Relaxed structures: Pm-3n Nb3Ge(100) on Fd-3m YIr2(110)

3 cells of Nb3Ge(100) on 2 of YIr2(110), with [010] along [1-10]; the film is strained by +3.5% and −2.4% in the plane and −0.2% along its normal. The learned potential PET-MAD placed the film on the substrate, for up to three pairs of terminations. DFT then relaxed up to 6 Å on each side of the interface, with the rest of the substrate held and the rest of the film rigid, and the same atoms of each slab alone.

The interface (15 Ge, 40 Ir, 45 Nb and 20 Y atoms), relaxed in r2SCAN+rVV10:
120
Lattice="5.3129 0 0 0 15.0272 0 0 0 38.4" pbc="T T F"
Y 0.009 2.041 7.085
Y 2.666 7.357 7.087
Y 0.009 9.554 7.085
Y 2.666 14.871 7.087
Ir 1.335 4.7 7.268
Ir 3.994 4.692 7.268
Ir 1.335 12.213 7.268
Ir 3.994 12.206 7.268
Ir 2.66 2.734 8.23
Ir 0.002 6.66 8.227
Ir 2.66 10.248 8.23
Ir 0.002 14.174 8.227
Ir 1.332 0.938 9.665
Ir 3.986 0.94 9.666
Y 0.004 3.767 9.738
Y 2.66 5.625 9.738
Ir 1.332 8.451 9.665
Ir 3.986 8.454 9.666
Y 0.004 11.28 9.738
Y 2.66 13.139 9.738
Ir 2.658 2.808 10.959
Ir 0.001 6.583 10.958
Ir 2.658 10.322 10.959
Ir 0.001 14.097 10.958
Y 2.656 0 12.316
Y 0 1.878 12.316
Ir 1.328 4.696 12.316
Ir 3.985 4.696 12.316
Y 2.656 7.514 12.316
Y 0 9.392 12.316
Ir 1.328 12.21 12.316
Ir 3.985 12.21 12.316
Ir 2.656 2.818 13.644
Ir 0 6.574 13.644
Ir 2.656 10.331 13.644
Ir 0 14.088 13.644
Y 0.029 3.784 14.818
Ir 1.35 0.909 14.95
Ir 3.956 0.915 14.948
Y 2.68 5.672 14.976
Ir 1.336 8.462 14.961
Ir 4 8.455 15.011
Y 5.3 11.287 14.998
Y 2.644 13.177 15.011
Ir 2.677 2.824 16.252
Ir 0.049 6.542 16.317
Ir 2.648 10.284 16.326
Ir 5.287 14.091 16.282
Y 0.043 1.99 17.305
Ir 4.094 4.637 17.448
Ir 1.432 4.74 17.643
Y 0.02 9.348 17.61
Ir 1.304 12.195 17.594
Ir 3.903 12.202 17.583
Y 2.704 7.51 17.703
Y 2.612 14.966 17.95
Ir 2.615 10.313 19.029
Ir 5.244 14.128 18.984
Ir 2.627 2.732 19.087
Nb 0.2 6.088 19.547
Ir 3.019 5.397 19.625
Nb 5.245 11.48 19.729
Nb 5.15 1.454 19.977
Nb 3.761 8.89 21.053
Nb 1.081 8.986 21.095
Ge 2.501 1.333 21.265
Nb 1.196 3.884 21.315
Ge 2.501 11.466 21.317
Nb 1.165 13.9 21.309
Nb 3.874 13.9 21.301
Nb 3.9 3.768 21.386
Ge 2.19 6.561 21.532
Nb 4.953 6.384 22.299
Nb 5.144 11.401 22.391
Nb 5.169 1.334 22.494
Ge 5.096 8.874 23.708
Nb 2.473 10.147 23.73
Nb 2.525 0.087 23.823
Nb 2.444 2.615 23.823
Nb 2.482 5.116 23.838
Nb 2.455 12.644 23.824
Ge 5.14 13.866 23.848
Ge 5.136 3.908 23.85
Nb 2.407 7.681 23.86
Nb 5.119 1.363 25.129
Nb 5.091 6.404 25.073
Nb 5.122 11.357 25.075
Ge 2.459 1.37 26.359
Nb 1.125 3.875 26.359
Nb 3.792 3.874 26.36
Ge 2.459 6.379 26.359
Nb 1.125 8.884 26.359
Nb 3.792 8.883 26.36
Ge 2.459 11.388 26.359
Nb 1.125 13.893 26.359
Nb 3.792 13.892 26.36
Nb 5.113 1.368 27.639
Nb 5.113 6.378 27.639
Nb 5.113 11.387 27.639
Nb 2.458 0.107 28.913
Nb 2.459 2.631 28.91
Ge 5.115 3.874 28.851
Nb 2.458 5.116 28.913
Nb 2.459 7.64 28.91
Ge 5.115 8.883 28.851
Nb 2.458 10.125 28.913
Nb 2.459 12.649 28.91
Ge 5.115 13.892 28.851
Nb 5.12 1.373 30.34
Nb 5.12 6.382 30.34
Nb 5.12 11.391 30.34
Nb 1.096 3.873 31.32
Nb 3.827 3.879 31.32
Nb 1.096 8.883 31.32
Nb 3.827 8.888 31.32
Nb 1.096 13.892 31.32
Nb 3.827 13.897 31.32
Ge 2.464 1.377 31.353
Ge 2.464 6.385 31.353
Ge 2.464 11.395 31.353

The strained slab of Pm-3n Nb3Ge(100) alone (15 Ge and 45 Nb atoms), relaxed in r2SCAN+rVV10:
60
Lattice="5.3129 0 0 0 15.0272 0 0 0 25.6" pbc="T T F"
Nb 5.144 1.414 7.169
Nb 5.144 6.423 7.169
Nb 5.144 11.432 7.169
Ge 2.491 1.415 8.289
Ge 2.491 6.424 8.288
Ge 2.491 11.433 8.289
Nb 1.129 3.92 8.437
Nb 3.853 3.919 8.437
Nb 1.129 8.929 8.437
Nb 3.853 8.928 8.437
Nb 1.129 13.938 8.437
Nb 3.853 13.937 8.437
Nb 5.149 1.414 9.557
Nb 5.149 6.423 9.557
Nb 5.149 11.432 9.557
Nb 2.495 0.152 10.885
Nb 2.489 2.676 10.886
Nb 2.495 5.161 10.885
Nb 2.489 7.685 10.886
Nb 2.495 10.17 10.885
Nb 2.489 12.694 10.886
Ge 5.148 3.918 10.953
Ge 5.148 8.927 10.953
Ge 5.148 13.937 10.953
Nb 5.149 1.414 12.2
Nb 5.149 6.423 12.2
Nb 5.149 11.432 12.2
Ge 2.493 1.414 13.458
Nb 1.159 3.919 13.459
Nb 3.826 3.918 13.459
Ge 2.493 6.423 13.458
Nb 1.159 8.928 13.459
Nb 3.826 8.927 13.459
Ge 2.493 11.432 13.458
Nb 1.159 13.937 13.459
Nb 3.826 13.936 13.459
Nb 5.147 1.413 14.738
Nb 5.147 6.422 14.738
Nb 5.147 11.431 14.738
Ge 5.149 3.918 15.95
Ge 5.149 8.927 15.95
Ge 5.149 13.936 15.95
Nb 2.492 0.151 16.012
Nb 2.493 2.675 16.01
Nb 2.492 5.16 16.012
Nb 2.493 7.684 16.01
Nb 2.492 10.169 16.012
Nb 2.493 12.693 16.01
Nb 5.154 1.417 17.439
Nb 5.154 6.426 17.439
Nb 5.154 11.435 17.439
Nb 1.131 3.918 18.42
Nb 3.861 3.923 18.419
Nb 1.131 8.927 18.42
Nb 3.861 8.932 18.419
Nb 1.131 13.936 18.42
Nb 3.861 13.941 18.419
Ge 2.498 1.421 18.452
Ge 2.498 6.43 18.452
Ge 2.498 11.439 18.452

The interface (15 Ge, 40 Ir, 45 Nb and 20 Y atoms), relaxed in r2SCAN+rVV10:
120
Lattice="5.3129 0 0 0 15.0272 0 0 0 38.4" pbc="T T F"
Ir 2.671 2.951 6.661
Ir 2.671 10.465 6.661
Y 0.003 3.569 7.629
Y 0.003 11.083 7.629
Y 2.659 5.704 7.744
Y 2.659 13.218 7.744
Ir 1.335 0.931 7.97
Ir 3.989 0.931 7.97
Ir 1.335 8.445 7.97
Ir 3.989 8.445 7.97
Ir 0.002 6.498 8.98
Ir 0.002 14.012 8.98
Ir 2.658 2.82 9.198
Ir 2.658 10.334 9.198
Ir 1.316 4.687 10.431
Ir 3.998 4.69 10.424
Ir 1.316 12.201 10.431
Ir 3.998 12.204 10.424
Y 5.311 1.883 10.472
Y 2.655 7.486 10.474
Y 5.311 9.396 10.472
Y 2.655 15 10.474
Ir 0 6.569 11.747
Ir 0 14.082 11.747
Ir 2.657 2.826 11.806
Ir 2.657 10.339 11.806
Ir 1.328 0.939 13.108
Ir 3.985 0.939 13.108
Y 0 3.757 13.108
Y 2.656 5.635 13.108
Ir 1.328 8.453 13.108
Ir 3.985 8.453 13.108
Y 0 11.27 13.108
Y 2.656 13.149 13.108
Ir 0 6.54 14.431
Ir 2.655 10.292 14.429
Ir 0.004 14.095 14.443
Ir 2.654 2.826 14.457
Y 0.003 1.873 15.743
Y 0.004 9.254 15.701
Ir 1.353 12.205 15.718
Ir 3.969 12.206 15.716
Y 2.659 14.998 15.725
Ir 1.348 4.748 15.813
Ir 3.962 4.742 15.801
Y 2.659 7.469 15.819
Ir 2.659 2.739 17.039
Ir 2.672 10.268 16.984
Ir 0.005 14.084 17.101
Ir 5.311 6.595 17.264
Y 0.002 11.088 18.076
Y 0.007 3.851 18.305
Ir 1.341 0.927 18.377
Ir 3.986 0.933 18.37
Y 2.668 5.743 18.57
Ir 1.395 8.514 18.598
Y 2.669 13.323 18.55
Ir 3.929 8.551 18.686
Ir 2.623 10.72 19.566
Ir 2.663 2.945 19.668
Nb 0.013 6.842 20.041
Nb 0.004 1.815 20.39
Nb 0.034 12.317 20.474
Nb 1.323 9.446 21.477
Nb 4.013 9.452 21.471
Nb 1.315 4.512 21.566
Nb 4.014 4.513 21.568
Ge 2.667 6.951 21.599
Ge 2.681 12.106 21.641
Nb 1.315 14.562 21.735
Nb 4.009 14.566 21.742
Ge 2.664 1.967 21.9
Nb 0.01 7.035 22.753
Nb 0.011 11.998 22.836
Nb 0.009 2.039 22.924
Ge 0.01 4.553 24.149
Nb 2.668 5.793 24.15
Nb 2.665 8.263 24.124
Ge 0.01 9.497 24.109
Nb 2.664 3.316 24.232
Nb 2.669 10.718 24.155
Nb 2.663 13.269 24.161
Ge 0.011 14.522 24.234
Nb 2.67 0.733 24.262
Nb 0.011 2.041 25.491
Nb 0.01 7.025 25.457
Nb 0.012 11.989 25.477
Ge 2.667 2.011 26.729
Nb 1.333 4.516 26.73
Nb 4 4.515 26.73
Ge 2.667 7.02 26.729
Nb 1.333 9.525 26.73
Nb 4 9.524 26.73
Ge 2.667 12.029 26.729
Nb 1.333 14.534 26.73
Nb 4 14.533 26.73
Nb 0.008 2.01 28.009
Nb 0.008 7.019 28.009
Nb 0.008 12.028 28.009
Ge 0.011 4.515 29.221
Ge 0.011 9.524 29.221
Ge 0.011 14.533 29.221
Nb 2.666 0.748 29.283
Nb 2.667 3.272 29.281
Nb 2.666 5.757 29.283
Nb 2.667 8.281 29.281
Nb 2.666 10.767 29.283
Nb 2.667 13.291 29.281
Nb 0.015 2.014 30.71
Nb 0.015 7.023 30.71
Nb 0.015 12.032 30.71
Ge 2.672 2.018 31.723
Nb 1.305 4.515 31.691
Nb 4.035 4.52 31.69
Ge 2.672 7.027 31.723
Nb 1.305 9.524 31.691
Nb 4.035 9.529 31.69
Ge 2.672 12.036 31.723
Nb 1.305 14.533 31.691
Nb 4.035 14.538 31.69

The interface (15 Ge, 40 Ir, 45 Nb and 20 Y atoms), relaxed in r2SCAN+rVV10:
120
Lattice="5.3129 0 0 0 15.0272 0 0 0 38.4" pbc="T T F"
Y 0.009 2.041 6.821
Y 2.666 7.357 6.822
Y 0.009 9.554 6.821
Y 2.666 14.871 6.822
Ir 1.335 4.7 7.003
Ir 3.994 4.692 7.003
Ir 1.335 12.213 7.003
Ir 3.994 12.206 7.003
Ir 2.66 2.734 7.966
Ir 0.002 6.66 7.963
Ir 2.66 10.248 7.966
Ir 0.002 14.174 7.963
Ir 1.332 0.938 9.4
Ir 3.986 0.94 9.401
Ir 1.332 8.451 9.4
Ir 3.986 8.454 9.401
Y 0.004 3.767 9.474
Y 2.66 5.625 9.474
Y 0.004 11.28 9.474
Y 2.66 13.139 9.474
Ir 2.658 2.808 10.694
Ir 0.001 6.583 10.693
Ir 2.658 10.322 10.694
Ir 0.001 14.097 10.693
Y 2.656 0 12.052
Y 0 1.878 12.052
Ir 1.328 4.696 12.052
Ir 3.985 4.696 12.052
Y 2.656 7.514 12.052
Y 0 9.392 12.052
Ir 1.328 12.21 12.052
Ir 3.985 12.21 12.052
Ir 2.656 2.818 13.38
Ir 0 6.574 13.38
Ir 2.656 10.331 13.38
Ir 0 14.088 13.38
Ir 3.983 0.92 14.69
Y 0.029 3.781 14.715
Y 2.644 5.638 14.708
Ir 3.974 8.446 14.696
Ir 1.326 8.452 14.739
Y -0.001 11.294 14.738
Y 2.622 13.15 14.742
Ir 1.329 0.927 14.761
Ir 2.739 2.831 15.954
Ir 5.267 6.566 16.017
Ir 2.676 10.345 16.024
Ir 5.239 14.05 16.028
Ir 1.366 4.706 17.248
Ir 1.301 12.185 17.331
Y 0.051 1.938 17.363
Y 2.717 7.452 17.42
Y 5.302 9.45 17.356
Ir 3.993 4.693 17.48
Y 2.736 14.916 17.505
Ir 3.94 12.174 17.576
Ir 2.661 2.667 18.522
Ir 0.181 6.607 18.651
Ir 0.19 14.232 18.665
Ir 2.491 10.206 18.763
Nb 4.25 4.125 20.13
Nb 4.415 11.554 20.118
Ge 1.511 7.978 20.252
Ge 1.547 12.8 20.305
Nb 4.078 1.522 20.362
Nb 4.202 9.001 20.368
Ge 1.325 2.845 20.507
Nb 3.823 6.531 20.494
Nb 3.959 14.01 20.544
Nb 1.423 0.289 21.192
Nb 1.333 5.381 21.282
Nb 1.611 10.366 21.373
Nb 2.812 2.817 22.806
Nb 0.187 7.794 22.787
Nb 2.808 7.885 22.809
Ge 4.238 10.349 22.788
Nb 2.816 12.775 22.817
Nb 0.2 12.873 22.808
Ge 4.191 0.333 22.904
Nb 0.167 2.815 22.864
Ge 4.176 5.289 22.876
Nb 1.514 0.311 23.988
Nb 1.5 5.325 23.995
Nb 1.546 10.332 24.034
Nb 4.16 1.574 25.351
Ge 1.508 2.819 25.352
Nb 4.165 4.06 25.353
Nb 4.16 6.583 25.351
Ge 1.508 7.828 25.352
Nb 4.165 9.069 25.353
Nb 4.16 11.592 25.351
Ge 1.508 12.837 25.352
Nb 4.165 14.078 25.353
Nb 1.512 0.313 26.657
Nb 1.512 5.322 26.657
Nb 1.512 10.331 26.657
Ge 4.169 0.313 27.85
Nb 0.178 2.817 27.923
Nb 2.84 2.818 27.925
Ge 4.169 5.322 27.85
Nb 0.178 7.826 27.923
Nb 2.84 7.827 27.925
Ge 4.169 10.331 27.85
Nb 0.178 12.835 27.923
Nb 2.84 12.836 27.925
Nb 1.511 0.312 29.264
Nb 1.511 5.321 29.264
Nb 1.511 10.33 29.264
Nb 4.161 1.52 30.412
Nb 4.16 4.115 30.4
Nb 4.161 6.529 30.412
Nb 4.16 9.124 30.4
Nb 4.161 11.538 30.412
Nb 4.16 14.133 30.4
Ge 1.499 2.813 30.468
Ge 1.499 7.822 30.468
Ge 1.499 12.831 30.468
Nb 1.496 0.306 31.669
Nb 1.496 5.315 31.669
Nb 1.496 10.324 31.669

The strained slab of Pm-3n Nb3Ge(100) alone (15 Ge and 45 Nb atoms), relaxed in r2SCAN+rVV10:
60
Lattice="5.3129 0 0 0 15.0272 0 0 0 25.6" pbc="T T F"
Ge 1.493 2.731 7.097
Ge 1.493 7.74 7.097
Ge 1.493 12.749 7.097
Nb 4.146 1.427 7.171
Nb 4.152 4.034 7.171
Nb 4.146 6.436 7.171
Nb 4.152 9.043 7.171
Nb 4.146 11.446 7.171
Nb 4.152 14.052 7.171
Nb 1.492 0.226 8.11
Nb 1.492 5.235 8.11
Nb 1.492 10.244 8.11
Ge 4.149 0.226 9.642
Nb 0.176 2.73 9.575
Nb 2.809 2.731 9.575
Ge 4.149 5.235 9.642
Nb 0.176 7.739 9.575
Nb 2.809 7.74 9.575
Ge 4.149 10.244 9.642
Nb 0.176 12.748 9.575
Nb 2.809 12.749 9.575
Nb 1.493 0.226 10.812
Nb 1.493 5.235 10.812
Nb 1.493 10.245 10.812
Nb 4.146 1.487 12.123
Ge 1.493 2.732 12.124
Nb 4.151 3.973 12.124
Nb 4.146 6.496 12.123
Ge 1.493 7.741 12.124
Nb 4.151 8.982 12.124
Nb 4.146 11.505 12.123
Ge 1.493 12.75 12.124
Nb 4.151 13.991 12.124
Nb 1.498 0.226 13.429
Nb 1.498 5.235 13.429
Nb 1.498 10.244 13.429
Ge 4.154 0.226 14.622
Ge 4.154 5.235 14.622
Ge 4.154 10.244 14.622
Nb 0.163 2.73 14.695
Nb 2.825 2.731 14.697
Nb 0.163 7.739 14.695
Nb 2.825 7.74 14.697
Nb 0.163 12.748 14.695
Nb 2.825 12.749 14.697
Nb 1.496 0.225 16.035
Nb 1.496 5.234 16.035
Nb 1.496 10.243 16.035
Nb 4.147 1.433 17.184
Ge 1.484 2.726 17.24
Nb 4.146 4.028 17.172
Nb 4.147 6.442 17.184
Ge 1.484 7.735 17.24
Nb 4.146 9.037 17.172
Nb 4.147 11.451 17.184
Ge 1.484 12.744 17.24
Nb 4.146 14.046 17.172
Nb 1.481 0.219 18.44
Nb 1.481 5.228 18.44
Nb 1.481 10.237 18.44
